Relaxed structures from a DFT study of these cases:
- the reaction O-H* + Hf(MeCp)2Me(OMe) → O-Hf(MeCp)2Me* + MeOH (Hf(MeCp)2Me(OMe) = methoxo(methyl)bis(methylcyclopentadienyl)hafnium) at a full inhibitor layer of (dimethylamino)trimethylsilane (bound by SiMe3(NMe2) + H* → SiC3H9* + C2H7N; 2.5 per nm²), less one molecule per cell, on amorphous HfO2 with 6.7 OH per nm²
- the reaction O-H* + Hf(MeCp)2Me(OMe) → O-Hf(MeCp)2(OMe)* + CH4 (Hf(MeCp)2Me(OMe) = methoxo(methyl)bis(methylcyclopentadienyl)hafnium) at a full inhibitor layer of (dimethylamino)trimethylsilane (bound by SiMe3(NMe2) + H* → SiC3H9* + C2H7N; 2.5 per nm²), less one molecule per cell, on amorphous HfO2 with 6.7 OH per nm²
- methoxo(methyl)bis(methylcyclopentadienyl)hafnium adsorbed on a full inhibitor layer of (dimethylamino)trimethylsilane (bound by SiMe3(NMe2) + H* → SiC3H9* + C2H7N; 2.5 per nm²), less one molecule per cell, on amorphous HfO2 with 6.7 OH per nm²
- the reaction O-[C3H9Si]* + Hf(MeCp)2Me(OMe) → O-Hf(MeCp)2(OMe)* + [C3H9Si]Me (Hf(MeCp)2Me(OMe) = methoxo(methyl)bis(methylcyclopentadienyl)hafnium) at a full inhibitor layer of (dimethylamino)trimethylsilane (bound by SiMe3(NMe2) + H* → SiC3H9* + C2H7N; 2.5 per nm²), less one molecule per cell, on amorphous HfO2 with 6.7 OH per nm²
- the reaction O-[C3H9Si]* + Hf(MeCp)2Me(OMe) → O-Hf(MeCp)2(OMe)* + [C3H9Si]Me (Hf(MeCp)2Me(OMe) = methoxo(methyl)bis(methylcyclopentadienyl)hafnium) at a full inhibitor layer of (dimethylamino)trimethylsilane (bound by SiMe3(NMe2) + H* → SiC3H9* + C2H7N; 2.5 per nm²) on amorphous HfO2 with 6.7 OH per nm²
- the reaction O-H* + Hf(MeCp)2Me(OMe) → O-Hf(MeCp)2Me* + MeOH (Hf(MeCp)2Me(OMe) = methoxo(methyl)bis(methylcyclopentadienyl)hafnium) at a full inhibitor layer of (dimethylamino)trimethylsilane (bound by SiMe3(NMe2) + H* → SiC3H9* + C2H7N; 2.5 per nm²) on amorphous HfO2 with 6.7 OH per nm²
- methoxo(methyl)bis(methylcyclopentadienyl)hafnium adsorbed on a full inhibitor layer of (dimethylamino)trimethylsilane (bound by SiMe3(NMe2) + H* → SiC3H9* + C2H7N; 2.5 per nm²) on amorphous HfO2 with 6.7 OH per nm²
- the reaction O-H* + Hf(MeCp)2Me(OMe) → O-Hf(MeCp)2(OMe)* + CH4 (Hf(MeCp)2Me(OMe) = methoxo(methyl)bis(methylcyclopentadienyl)hafnium) at a full inhibitor layer of (dimethylamino)trimethylsilane (bound by SiMe3(NMe2) + H* → SiC3H9* + C2H7N; 2.5 per nm²) on amorphous HfO2 with 6.7 OH per nm²

They can include metastable forms and reference structures, such as a clean host or a free molecule. Learned potentials proposed many of the starting structures, and made any amorphous part.

A molecule (C14H20HfO), relaxed in r2SCAN+rVV10:
36
C14H20HfO
Hf 0.251 -0.278 -0.141
C -1.255 -1.291 -1.859
C -1.784 -1.747 -0.625
C -3.112 -1.395 -0.045
C -0.811 -2.582 -0.04
C 0.293 -2.688 -0.928
C 0.01 -1.907 -2.061
H -1.762 -0.634 -2.551
H -3.066 -1.363 1.044
H -3.865 -2.135 -0.33
H -3.453 -0.421 -0.397
H -0.889 -3.049 0.931
H 1.192 -3.257 -0.751
H 0.65 -1.771 -2.919
C 0.457 2.102 -0.943
C 1.45 1.965 0.056
C 1.497 2.671 1.372
C 2.396 1.028 -0.424
C 1.996 0.596 -1.708
C 0.788 1.26 -2.03
H -0.419 2.731 -0.873
H 2.402 3.276 1.456
H 1.494 1.969 2.21
H 0.641 3.334 1.491
H 3.274 0.697 0.109
H 2.52 -0.114 -2.33
H 0.224 1.15 -2.944
C 1.66 -1.181 1.374
H 2.043 -0.416 2.058
H 1.135 -1.925 1.98
H 2.532 -1.68 0.937
C -1.719 1.442 1.794
O -1.003 0.456 1.13
H -1.355 1.555 2.822
H -2.785 1.187 1.838
H -1.626 2.416 1.295

A slab (C23H58Hf29O64Si3), relaxed in r2SCAN+rVV10 with the first 49 atoms held:
177
Lattice="11.0452 0 0 -0.3012 10.8186 0 0 0 32.5" pbc="T T F"
H 3.936 6.808 6
O 4.147 7.473 6.655
H 0.503 1.544 7.021
H 2.618 3.776 7.005
O 1.034 0.885 7.479
O 1.971 3.436 7.627
H 6.892 8.544 7.691
O 1.544 9.102 7.869
O 9.528 8.735 8.066
Hf 3.057 7.979 8.209
H 4.377 10.627 8.22
O 2.018 6.307 8.3
O 4.565 9.685 8.312
O 6.901 8.257 8.61
Hf -0.088 9.996 8.559
O 10.165 4.413 8.75
Hf 2.333 1.742 8.914
O 4.261 1.958 8.916
Hf 1.026 4.792 8.981
H 6.879 6.044 8.958
O 9.872 0.572 9.287
O 6.962 5.309 9.578
O 7.571 2.533 9.751
Hf 8.725 8.243 9.782
O 1.72 0.124 9.932
Hf 5.617 9.168 10.042
O 1.548 3.061 10.13
Hf 8.717 4.309 10.109
O 3.958 7.954 10.117
Hf 5.618 2.347 10.356
O 9.403 6.454 10.389
O 10.53 9.066 10.431
O 5.564 0.263 10.567
Hf 8.797 1.012 10.78
O 7.66 9.826 10.836
O 0.983 5.385 10.872
O 5.046 4.194 10.951
O 6.887 7.56 10.973
O 9.74 2.813 11.216
Hf 6.206 5.764 11.69
O 1.466 8.172 11.661
Hf 0.733 10.249 11.7
Hf -0.152 6.857 11.828
Hf 0.517 3.438 11.92
O 7.726 4.499 11.956
O 4.279 2.079 12.061
O 6.846 1.814 12.203
Hf 3.387 7.977 12.179
O 5.192 9.052 12.168
O 9.964 0.185 12.264
O 4.174 6.125 12.347
O 0.997 1.494 12.352
Hf 5.18 0.307 12.645
O 10.284 5.045 12.596
O 2.783 10.195 12.571
Hf 4.037 3.953 12.811
O 9.402 8.104 12.805
Hf 7.378 8.686 12.755
O 2.065 4.024 13.151
O 6.742 6.887 13.472
O 6.718 10.461 13.485
Hf 7.481 3.152 13.58
O 5.805 4.321 13.598
O 0.438 9.912 13.733
O 0.387 6.877 13.92
Hf 10.778 1.07 13.995
O -0.063 3.161 14.202
O 2.992 8.102 14.246
O 8.849 1.749 14.319
O 4.505 0.002 14.556
Hf 10.238 5.157 14.582
O 3.85 2.782 14.79
O 8.291 4.701 14.841
Hf 10.138 8.612 14.756
Hf 2.25 10.08 14.754
O 6.468 1.877 14.908
H 5.736 4.901 14.949
O 7.919 8.755 14.878
O 1.547 1.236 15.078
Hf 1.868 3.345 15.102
Hf 7.883 0.158 15.161
O 3.206 5.227 15.161
Hf 7.458 6.664 15.387
Hf 1.896 6.822 15.38
O 9.602 10.532 15.393
O 9.494 6.842 15.62
O 0.755 5.032 15.825
Hf 4.825 1.469 15.909
O 5.838 5.346 15.869
O 0.982 8.644 15.873
O 3.378 0.008 16.683
O 6.64 0.249 16.836
Hf 4.177 4.883 16.935
O 2.589 3.422 17.148
O 6.871 7.409 17.122
H 10.578 2.872 17.208
O 2.913 6.625 17.222
H 2.737 0.187 17.377
H 0.233 1.257 17.408
O 5.159 2.988 17.378
H 6.068 3.117 17.669
H 6.309 6.898 17.716
C 0.081 2.222 17.899
H 8.297 8.885 17.945
H 2.952 7.165 18.014
H 9.147 10.44 18.154
Si 6.685 10.697 18.422
Si 1.673 3.012 18.481
H 5.122 8.812 18.531
C 8.321 9.818 18.513
O 4.888 5.537 18.681
H 0.866 9.429 18.675
H 10.478 2.063 18.765
H 0.717 5.263 18.798
H 7.854 2.172 18.899
C 5.278 9.713 19.128
H 4.353 10.295 19.121
H 2.544 0.792 19.282
C 7.155 1.478 19.381
C 1.28 4.565 19.424
H 10.606 8.515 19.397
C 2.669 1.845 19.545
H 6.195 1.98 19.51
H 3.732 2.089 19.477
C 0.555 8.918 19.593
H 8.532 9.562 19.557
H 2.188 5.071 19.76
H 7.702 5.871 19.831
H 7.079 7.51 19.782
H 1.232 8.077 19.753
Si 5.273 5.839 20.246
H 5.479 9.421 20.161
H 0.684 4.331 20.31
C 6.995 6.558 20.307
H 3.751 7.831 20.342
H 10.245 0.434 20.362
H 7.544 1.271 20.382
H 2.368 1.92 20.593
H 10.168 6.396 20.567
C 0.578 9.843 20.766
C 0.017 0.131 20.999
H 6.025 3.574 20.974
C 4.018 7.008 21.007
H 4.282 3.761 21.202
C 5.244 4.277 21.269
H 3.101 6.479 21.283
H 7.331 6.71 21.336
H 0.597 6.584 21.536
C 10.547 6.538 21.584
C 1.498 9.807 21.832
H 4.419 7.452 21.924
H 2.263 9.056 21.969
H 7.243 9.261 21.967
C 0.466 0.81 22.166
H 10.271 5.654 22.173
O 10.004 7.682 22.16
H 8.469 0.943 22.338
H 5.408 4.526 22.321
H 0.027 1.702 22.587
C 1.552 0.09 22.693
Hf 10.246 9.449 22.911
C 7.739 9.634 22.853
C 8.533 0.129 23.043
H 8.034 6.81 23.457
H 2.097 0.323 23.594
C 8.018 8.876 24.02
C 9.138 0.187 24.318
H 6.579 7.317 24.324
C 7.663 7.447 24.261
H 1.398 8.335 24.3
C 0.444 8.742 24.653
H 9.62 1.047 24.757
C 8.708 9.729 24.912
H 8.096 7.094 25.197
H -0.081 7.935 25.176
H 0.678 9.507 25.399
H 9.073 9.445 25.887

A slab (C23H58Hf29O64Si3), relaxed in r2SCAN+rVV10 with the first 49 atoms held:
177
Lattice="11.0452 0 0 -0.3012 10.8186 0 0 0 32.5" pbc="T T F"
H 3.936 6.808 6
O 4.147 7.473 6.655
H 0.503 1.544 7.021
H 2.618 3.776 7.005
O 1.034 0.885 7.479
O 1.971 3.436 7.627
H 6.892 8.544 7.691
O 1.544 9.102 7.869
O 9.528 8.735 8.066
Hf 3.057 7.979 8.209
H 4.377 10.627 8.22
O 2.018 6.307 8.3
O 4.565 9.685 8.312
O 6.901 8.257 8.61
Hf -0.088 9.996 8.559
O 10.165 4.413 8.75
Hf 2.333 1.742 8.914
O 4.261 1.958 8.916
Hf 1.026 4.792 8.981
H 6.879 6.044 8.958
O 9.872 0.572 9.287
O 6.962 5.309 9.578
O 7.571 2.533 9.751
Hf 8.725 8.243 9.782
O 1.72 0.124 9.932
Hf 5.617 9.168 10.042
O 1.548 3.061 10.13
Hf 8.717 4.309 10.109
O 3.958 7.954 10.117
Hf 5.618 2.347 10.356
O 9.403 6.454 10.389
O 10.53 9.066 10.431
O 5.564 0.263 10.567
Hf 8.797 1.012 10.78
O 7.66 9.826 10.836
O 0.983 5.385 10.872
O 5.046 4.194 10.951
O 6.887 7.56 10.973
O 9.74 2.813 11.216
Hf 6.206 5.764 11.69
O 1.466 8.172 11.661
Hf 0.733 10.249 11.7
Hf -0.152 6.857 11.828
Hf 0.517 3.438 11.92
O 7.726 4.499 11.956
O 4.279 2.079 12.061
O 6.846 1.814 12.203
Hf 3.387 7.977 12.179
O 5.192 9.052 12.168
O 9.954 0.174 12.267
O 0.984 1.483 12.341
O 4.167 6.113 12.333
Hf 5.168 0.303 12.642
O 10.292 5.04 12.588
O 2.79 10.186 12.556
Hf 4.033 3.987 12.781
O 9.398 8.093 12.796
Hf 7.378 8.693 12.755
O 2.084 3.919 13.161
O 6.726 6.884 13.466
O 6.695 10.455 13.503
Hf 7.484 3.127 13.593
O 5.792 4.276 13.586
O 0.443 9.906 13.733
O 0.382 6.885 13.916
Hf 10.787 1.065 13.993
O -0.072 3.158 14.214
O 2.999 8.111 14.24
O 8.856 1.73 14.3
O 4.457 0.086 14.544
Hf 10.229 5.158 14.57
O 8.289 4.687 14.815
Hf 10.142 8.597 14.755
Hf 2.245 10.084 14.766
H 5.765 4.835 14.918
O 7.934 8.753 14.86
O 6.499 1.869 14.968
O 1.57 1.237 15.065
Hf 1.859 3.346 15.144
O 3.197 5.223 15.067
Hf 7.907 0.142 15.163
O 3.894 2.865 15.15
Hf 7.432 6.639 15.367
Hf 1.917 6.817 15.382
O 9.621 10.525 15.391
O 9.469 6.83 15.627
O 0.748 5.057 15.794
O 5.864 5.263 15.844
O 0.982 8.631 15.879
Hf 4.9 1.383 16.02
O 3.117 10.722 16.698
Hf 4.173 4.733 16.841
O 6.688 0.178 16.86
O 6.729 7.447 17.024
H 10.326 2.728 17.177
O 2.383 3.591 17.23
O 2.995 6.55 17.173
H 0.344 1.36 17.525
H 2.614 10.644 17.516
O 5.019 2.826 17.567
H 6.089 6.953 17.552
H 8.415 8.729 17.769
C -0.059 2.29 17.936
H 7.581 3.951 17.967
H 3.141 7.072 17.968
H -0.063 5.56 18.115
H 9.189 10.31 18.069
H 5.7 2.853 18.244
H 8.203 5.55 18.341
H 5.061 8.63 18.422
C 8.406 9.618 18.397
Si 6.741 10.462 18.407
Si 1.28 3.487 18.466
O 4.982 5.482 18.536
H 10.357 2.038 18.796
C 7.734 4.665 18.783
C 0.507 5.118 18.934
H 0.961 8.323 18.986
C 5.275 9.511 19.025
H 4.399 10.165 19.003
H 7.863 1.903 19.105
H 1.269 5.836 19.246
H 8.662 9.315 19.416
H 1.38 0.135 19.46
C 7.219 1.128 19.527
H 8.45 4.232 19.487
Si 6.154 5.209 19.648
H 2.88 2.043 19.691
H 6.252 1.57 19.771
H 10.876 4.961 19.779
C 1.557 8.802 19.752
C 2.225 2.877 19.95
H 7.018 7.507 19.979
C 1.634 10.192 19.987
H 5.416 9.203 20.06
H 9.891 7.231 20.2
H 2.858 3.685 20.323
H 10.126 0.187 20.547
H 7.672 0.826 20.477
H 5.068 3.088 20.506
C 6.541 6.753 20.607
C 2.397 8.162 20.702
H 1.565 2.563 20.762
H 2.58 7.1 20.784
C 5.572 3.96 20.921
H 5.628 7.181 21.028
C 2.513 10.406 21.078
C 9.996 7.401 21.262
H 7.219 6.523 21.432
C 10.592 0.189 21.536
H 3.064 0.544 21.512
H 6.413 3.607 21.525
C 2.999 9.151 21.518
H 0.176 1.084 21.593
H 4.862 4.445 21.599
H 8.421 8.916 21.695
H 0.628 6.049 21.828
C 9.226 8.289 22.049
Hf 0.52 9.211 22.027
C -0.107 6.783 22.117
H 9.793 0.31 22.276
H 4.992 9.174 22.302
C 3.979 8.91 22.62
H 3.993 7.858 22.912
C 10.736 7.287 23.425
C 9.67 8.217 23.392
H 3.748 9.505 23.503
O 1.039 9.945 23.75
H 2.746 0.654 23.795
H 8.598 9.875 24.222
H 0.274 7.035 24.299
C 1.973 0.174 24.412
C 9.122 8.977 24.552
H 1.242 0.944 24.685
H 8.412 8.367 25.117
H 9.921 9.281 25.23
H 2.146 10.635 25.334

A slab (C23H58Hf29O64Si3), relaxed in r2SCAN+rVV10 with the first 49 atoms held:
177
Lattice="11.0452 0 0 -0.3012 10.8186 0 0 0 32.5" pbc="T T F"
H 3.936 6.808 6
O 4.147 7.473 6.655
H 0.503 1.544 7.021
H 2.618 3.776 7.005
O 1.034 0.885 7.479
O 1.971 3.436 7.627
H 6.892 8.544 7.691
O 1.544 9.102 7.869
O 9.528 8.735 8.066
Hf 3.057 7.979 8.209
H 4.377 10.627 8.22
O 2.018 6.307 8.3
O 4.565 9.685 8.312
O 6.901 8.257 8.61
Hf -0.088 9.996 8.559
O 10.165 4.413 8.75
Hf 2.333 1.742 8.914
O 4.261 1.958 8.916
Hf 1.026 4.792 8.981
H 6.879 6.044 8.958
O 9.872 0.572 9.287
O 6.962 5.309 9.578
O 7.571 2.533 9.751
Hf 8.725 8.243 9.782
O 1.72 0.124 9.932
Hf 5.617 9.168 10.042
O 1.548 3.061 10.13
Hf 8.717 4.309 10.109
O 3.958 7.954 10.117
Hf 5.618 2.347 10.356
O 9.403 6.454 10.389
O 10.53 9.066 10.431
O 5.564 0.263 10.567
Hf 8.797 1.012 10.78
O 7.66 9.826 10.836
O 0.983 5.385 10.872
O 5.046 4.194 10.951
O 6.887 7.56 10.973
O 9.74 2.813 11.216
Hf 6.206 5.764 11.69
O 1.466 8.172 11.661
Hf 0.733 10.249 11.7
Hf -0.152 6.857 11.828
Hf 0.517 3.438 11.92
O 7.726 4.499 11.956
O 4.279 2.079 12.061
O 6.846 1.814 12.203
Hf 3.387 7.977 12.179
O 5.192 9.052 12.168
O 9.953 0.176 12.268
O 0.982 1.481 12.34
O 4.164 6.111 12.329
Hf 5.167 0.302 12.641
O 10.288 5.038 12.579
O 2.789 10.184 12.553
Hf 4.028 3.995 12.767
O 9.394 8.093 12.805
Hf 7.371 8.679 12.765
O 2.083 3.908 13.16
O 6.72 6.873 13.465
O 6.697 10.449 13.511
Hf 7.474 3.125 13.598
O 5.781 4.267 13.586
O 0.44 9.904 13.731
O 0.398 6.877 13.904
Hf 10.782 1.064 13.991
O -0.075 3.156 14.21
O 3.008 8.11 14.245
O 8.852 1.73 14.306
O 4.448 0.09 14.539
Hf 10.237 5.153 14.558
O 8.292 4.686 14.819
Hf 10.146 8.596 14.755
Hf 2.239 10.083 14.764
H 5.723 4.883 14.896
O 7.913 8.731 14.886
O 6.5 1.867 14.983
O 1.567 1.235 15.061
Hf 1.857 3.346 15.148
O 3.19 5.212 15.059
Hf 7.898 0.144 15.171
O 3.893 2.874 15.198
Hf 7.465 6.615 15.381
Hf 1.926 6.808 15.382
O 9.61 10.516 15.388
O 9.498 6.823 15.61
O 0.748 5.058 15.787
O 5.83 5.301 15.824
O 0.981 8.626 15.873
Hf 4.893 1.367 16.029
O 3.1 10.72 16.693
O 6.634 0.14 16.848
Hf 4.173 4.701 16.843
H 10.266 2.767 17.146
O 2.343 3.611 17.235
O 3.017 6.531 17.174
O 6.98 7.227 17.185
H 0.281 1.397 17.503
H 2.594 10.64 17.509
O 4.968 2.783 17.588
H 4.879 8.585 17.572
H 6.248 6.807 17.653
H 8.498 8.852 17.73
C 10.921 2.329 17.91
H 3.184 7.073 17.951
H 7.49 3.572 18.059
H 10.862 5.577 18.073
H 8.235 5.136 18.34
Si 6.517 10.233 18.349
H 8.969 10.475 18.31
H 5.512 2.767 18.378
Si 1.209 3.534 18.444
C 5.106 9.036 18.538
C 8.281 9.634 18.456
O 5.02 5.398 18.55
H 10.284 2.08 18.765
C 7.696 4.319 18.831
C 0.417 5.164 18.885
H 0.794 8.364 18.867
H 4.223 9.58 18.881
H 1.172 5.904 19.16
H 1.248 0.176 19.324
H 5.307 8.239 19.253
H 8.485 9.224 19.449
H 7.243 1.594 19.526
H 8.371 3.873 19.567
C 1.443 8.844 19.586
C 6.602 0.72 19.671
H 5.56 1.044 19.735
H 2.791 2.11 19.689
Si 6.17 5.038 19.663
H 10.811 5.012 19.751
C 1.541 10.235 19.808
C 2.144 2.951 19.944
H 7.216 7.27 19.956
H 2.787 3.761 20.296
H 9.864 7.22 20.252
H 2.539 7.143 20.544
C 2.35 8.205 20.473
H 10.004 0.153 20.584
H 5.013 2.966 20.569
C 6.719 6.547 20.606
H 6.858 0.302 20.651
H 1.492 2.655 20.769
C 2.506 10.449 20.826
C 5.495 3.861 20.96
H 5.88 7.039 21.102
H 3.088 0.584 21.247
C 3.018 9.195 21.232
C 10.036 7.408 21.301
H 7.432 6.254 21.381
C 10.579 0.201 21.514
H 0.144 1.11 21.471
H 6.305 3.537 21.621
H 4.756 4.38 21.578
H 0.729 6.095 21.771
H 8.463 8.897 21.817
H 5.08 9.124 21.777
Hf 0.579 9.258 21.928
C 0.002 6.822 22.099
C 9.303 8.293 22.125
C 4.099 8.962 22.235
H 9.865 0.331 22.333
H 4.078 7.939 22.614
H 4.016 9.641 23.084
C -0.121 7.343 23.409
C 9.841 8.253 23.436
H 2.947 0.71 23.55
O 1.228 10.012 23.594
C 2.256 0.193 24.232
H 0.524 7.116 24.246
H 8.795 9.903 24.318
H 1.576 0.946 24.647
C 9.361 9.021 24.621
H 2.541 10.594 25.059
H 8.707 8.406 25.246
H 10.2 9.352 25.235

A slab (C9H38Hf28O63Si3), relaxed in r2SCAN+rVV10 with the first 49 atoms held:
141
Lattice="11.0452 0 0 -0.3012 10.8186 0 0 0 30" pbc="T T F"
H 3.936 6.808 6
O 4.147 7.473 6.655
H 0.503 1.544 7.021
H 2.618 3.776 7.005
O 1.034 0.885 7.479
O 1.971 3.436 7.627
H 6.892 8.544 7.691
O 1.544 9.102 7.87
O 9.528 8.735 8.066
Hf 3.057 7.979 8.209
H 4.377 10.627 8.22
O 2.018 6.307 8.3
O 4.565 9.685 8.312
O 6.901 8.257 8.61
Hf -0.088 9.996 8.559
O 10.165 4.413 8.75
Hf 2.333 1.742 8.914
O 4.261 1.958 8.916
Hf 1.026 4.792 8.981
H 6.879 6.044 8.958
O 9.872 0.572 9.287
O 6.962 5.309 9.578
O 7.571 2.533 9.751
Hf 8.725 8.243 9.782
O 1.72 0.124 9.932
Hf 5.617 9.168 10.042
O 1.548 3.061 10.13
Hf 8.717 4.309 10.109
O 3.958 7.954 10.117
Hf 5.618 2.347 10.356
O 9.403 6.454 10.389
O 10.53 9.066 10.431
O 5.564 0.263 10.567
Hf 8.797 1.012 10.78
O 7.66 9.826 10.836
O 0.983 5.385 10.872
O 5.046 4.194 10.951
O 6.887 7.56 10.973
O 9.74 2.813 11.216
Hf 6.206 5.764 11.69
O 1.466 8.172 11.661
Hf 0.733 10.249 11.7
Hf -0.152 6.857 11.828
Hf 0.517 3.438 11.92
O 7.726 4.499 11.956
O 4.279 2.079 12.061
O 6.846 1.814 12.203
Hf 3.387 7.977 12.179
O 5.192 9.052 12.168
O 9.96 0.181 12.265
O 0.991 1.491 12.347
O 4.172 6.121 12.344
Hf 5.176 0.304 12.644
O 10.288 5.045 12.596
O 2.786 10.195 12.567
Hf 4.037 3.959 12.809
O 9.404 8.102 12.796
Hf 7.38 8.696 12.751
O 2.069 3.999 13.157
O 6.738 6.892 13.468
O 6.708 10.464 13.491
Hf 7.488 3.144 13.583
O 5.807 4.309 13.588
O 0.44 9.913 13.731
O 0.382 6.883 13.922
Hf 10.779 1.07 13.994
O -0.067 3.162 14.206
O 2.995 8.106 14.242
O 8.85 1.739 14.311
O 4.498 0.02 14.558
Hf 10.233 5.161 14.581
O 8.293 4.694 14.826
Hf 10.137 8.609 14.751
Hf 2.249 10.081 14.754
O 6.481 1.884 14.939
O 3.864 2.804 14.875
H 5.763 4.857 14.934
O 7.936 8.765 14.856
O 1.548 1.24 15.075
Hf 1.862 3.345 15.115
O 3.214 5.234 15.135
Hf 7.892 0.148 15.167
Hf 7.436 6.664 15.371
Hf 1.9 6.826 15.382
O 9.613 10.532 15.395
O 9.474 6.842 15.625
O 0.757 5.046 15.816
Hf 4.847 1.449 15.939
O 5.861 5.294 15.859
O 0.988 8.644 15.869
O 3.361 0 16.684
O 6.655 0.214 16.846
Hf 4.179 4.856 16.903
O 6.724 7.511 17.004
H 10.396 3.006 17.173
O 2.52 3.479 17.184
O 2.93 6.595 17.216
H 0.137 1.422 17.319
H 2.691 0.159 17.355
O 5.09 2.945 17.462
H 6.088 7.038 17.557
C -0.064 2.364 17.838
H 5.977 3.024 17.83
H 8.339 8.766 17.927
H 7.637 4.164 18
H 3.028 7.136 18.002
H 9.138 10.352 18.065
Si 6.703 10.583 18.419
Si 1.494 3.189 18.465
H 8.284 5.718 18.481
C 8.35 9.71 18.472
H 0.574 5.474 18.643
O 5.021 5.659 18.55
H 5.072 8.718 18.618
H 10.345 2.134 18.699
C 7.767 4.83 18.858
H 4.342 10.291 18.948
H 7.957 1.996 18.952
C 5.232 9.678 19.109
H 2.742 1.141 19.202
C 1.083 4.788 19.323
C 7.238 1.322 19.425
H 8.618 9.501 19.512
H 6.307 1.865 19.582
H 8.44 4.335 19.564
C 2.335 2.04 19.672
H 1.983 5.282 19.699
Si 6.171 5.382 19.69
H 7.001 7.696 19.995
H 3.163 2.541 20.177
H 0.428 4.601 20.178
H 5.337 9.513 20.182
H 7.632 1.073 20.415
H 1.628 1.715 20.441
H 5.106 3.25 20.434
C 6.585 6.927 20.646
C 5.51 4.138 20.919
H 5.71 7.338 21.153
H 7.333 6.695 21.41
H 4.7 4.595 21.495
H 6.278 3.813 21.625

A slab (C23H58Hf29O64Si3), relaxed in r2SCAN+rVV10 with the first 49 atoms held:
177
Lattice="11.0452 0 0 -0.3012 10.8186 0 0 0 32.5" pbc="T T F"
H 3.936 6.808 6
O 4.147 7.473 6.655
H 0.503 1.544 7.021
H 2.618 3.776 7.005
O 1.034 0.885 7.479
O 1.971 3.436 7.627
H 6.892 8.544 7.691
O 1.544 9.102 7.869
O 9.528 8.735 8.066
Hf 3.057 7.979 8.209
H 4.377 10.627 8.22
O 2.018 6.307 8.3
O 4.565 9.685 8.312
O 6.901 8.257 8.61
Hf -0.088 9.996 8.559
O 10.165 4.413 8.75
Hf 2.333 1.742 8.914
O 4.261 1.958 8.916
Hf 1.026 4.792 8.981
H 6.879 6.044 8.958
O 9.872 0.572 9.287
O 6.962 5.309 9.578
O 7.571 2.533 9.751
Hf 8.725 8.243 9.782
O 1.72 0.124 9.932
Hf 5.617 9.168 10.042
O 1.548 3.061 10.13
Hf 8.717 4.309 10.109
O 3.958 7.954 10.117
Hf 5.618 2.347 10.356
O 9.403 6.454 10.389
O 10.53 9.066 10.431
O 5.564 0.263 10.567
Hf 8.797 1.012 10.78
O 7.66 9.826 10.836
O 0.983 5.385 10.872
O 5.046 4.194 10.951
O 6.887 7.56 10.973
O 9.74 2.813 11.216
Hf 6.206 5.764 11.69
O 1.466 8.172 11.661
Hf 0.733 10.249 11.7
Hf -0.152 6.857 11.828
Hf 0.517 3.438 11.92
O 7.726 4.499 11.956
O 4.279 2.079 12.061
O 6.846 1.814 12.203
Hf 3.387 7.977 12.179
O 5.192 9.052 12.168
O 9.979 0.191 12.236
O 1.007 1.511 12.354
O 4.138 6.118 12.368
Hf 5.202 0.31 12.634
O 10.288 5.039 12.592
O 2.783 10.193 12.558
Hf 4.027 3.937 12.774
O 9.372 8.113 12.789
Hf 7.339 8.638 12.8
O 2.072 4.08 13.248
O 6.727 6.843 13.47
O 6.687 10.445 13.529
Hf 7.444 3.189 13.594
O 5.77 4.331 13.572
O 0.417 9.916 13.712
O 0.407 6.907 13.883
Hf 10.727 1.054 13.961
O -0.079 3.13 14.223
O 8.809 1.739 14.278
O 2.98 8.134 14.259
O 4.438 0.185 14.517
Hf 10.316 5.157 14.565
Hf 10.077 8.601 14.722
Hf 2.247 10.129 14.703
O 8.351 4.659 14.84
O 3.825 3 14.878
O 7.874 8.695 14.924
O 1.528 1.199 15.046
O 6.46 1.956 14.972
Hf 7.857 0.181 15.178
Hf 1.835 3.216 15.167
H 5.459 4.999 15.218
O 9.559 10.528 15.342
Hf 7.476 6.488 15.457
Hf 1.836 6.992 15.47
O 9.559 6.809 15.554
O 0.946 5.052 15.691
O 0.94 8.732 15.861
Hf 4.817 1.564 15.953
O 5.773 5.392 16.056
O 3.261 6.207 16.546
O 3.38 0.019 16.641
O 6.558 0.269 16.809
H 5.351 8.306 16.841
H 10.619 1.723 17.236
O 2.422 3.294 17.229
H 0.715 0.388 17.29
H 2.756 0.061 17.372
O 7.547 6.83 17.377
H 8.594 8.948 17.435
O 4.991 2.859 17.621
Hf 4.151 4.901 17.721
C 0.362 1.258 17.841
C 5.242 8.718 17.847
H 5.901 2.921 17.942
H 1.06 5.967 17.935
H 6.847 6.419 17.915
H 4.255 9.179 17.886
H 8.603 4.263 18.035
H 2.732 8.088 17.974
H 7.649 2.792 18.123
Si 6.462 10.077 18.139
C 8.257 9.603 18.234
H 8.899 10.486 18.29
Si 1.59 2.529 18.456
C 0.941 6.871 18.513
H 5.289 7.894 18.555
C 1.838 7.971 18.561
H 10.915 0.893 18.75
C 8.095 3.587 18.731
H 10.865 4.216 18.8
O 5.813 5.292 18.801
H 3.343 0.861 19.104
H 8.401 9.031 19.155
O 3.16 5.378 19.337
H 8.849 3.101 19.353
C 0.497 3.657 19.446
C -0.059 7.094 19.47
C 1.332 8.887 19.51
C 2.799 1.669 19.597
C 6.399 0.223 19.688
H 5.4 0.66 19.701
H 10.183 6.418 19.707
H 7.121 1.035 19.806
Si 6.912 4.599 19.792
H 1.774 9.834 19.774
H 3.562 2.345 19.985
H 8.117 6.738 20.031
H 10.928 3.041 20.108
H 1.039 4.364 20.062
C 0.175 8.345 20.099
H 3.995 9.275 20.12
H 2.263 1.242 20.449
H 5.371 7.003 20.48
H 5.54 2.68 20.65
Hf 2.285 6.763 20.617
H 6.184 10.394 20.565
H 3.159 4.175 20.741
C 7.861 5.919 20.707
H 9.956 9.934 20.773
C 3.897 8.602 20.954
C 6.105 3.509 21.077
H 8.783 5.525 21.142
C 10.38 8.998 21.147
C 4.649 7.424 21.16
H 9.553 8.354 21.447
H 7.266 6.326 21.528
H 6.865 3.075 21.735
H 5.422 4.098 21.692
O 2.951 4.442 21.653
H 0.063 5.361 21.739
C 3.008 8.747 22.047
H -0.09 9.237 22.046
H 1.452 3.058 22.108
C 0.732 6.118 22.163
H 2.3 9.551 22.192
C 4.225 6.857 22.38
H 3.127 2.549 22.478
C 2.434 3.395 22.456
H 0.088 6.931 22.51
H 4.581 5.934 22.807
C 3.216 7.673 22.941
H 1.185 5.675 23.05
H 2.326 3.785 23.467
C 2.597 7.514 24.288
H 1.551 7.822 24.293
H 2.644 6.479 24.628
H 3.13 8.126 25.02
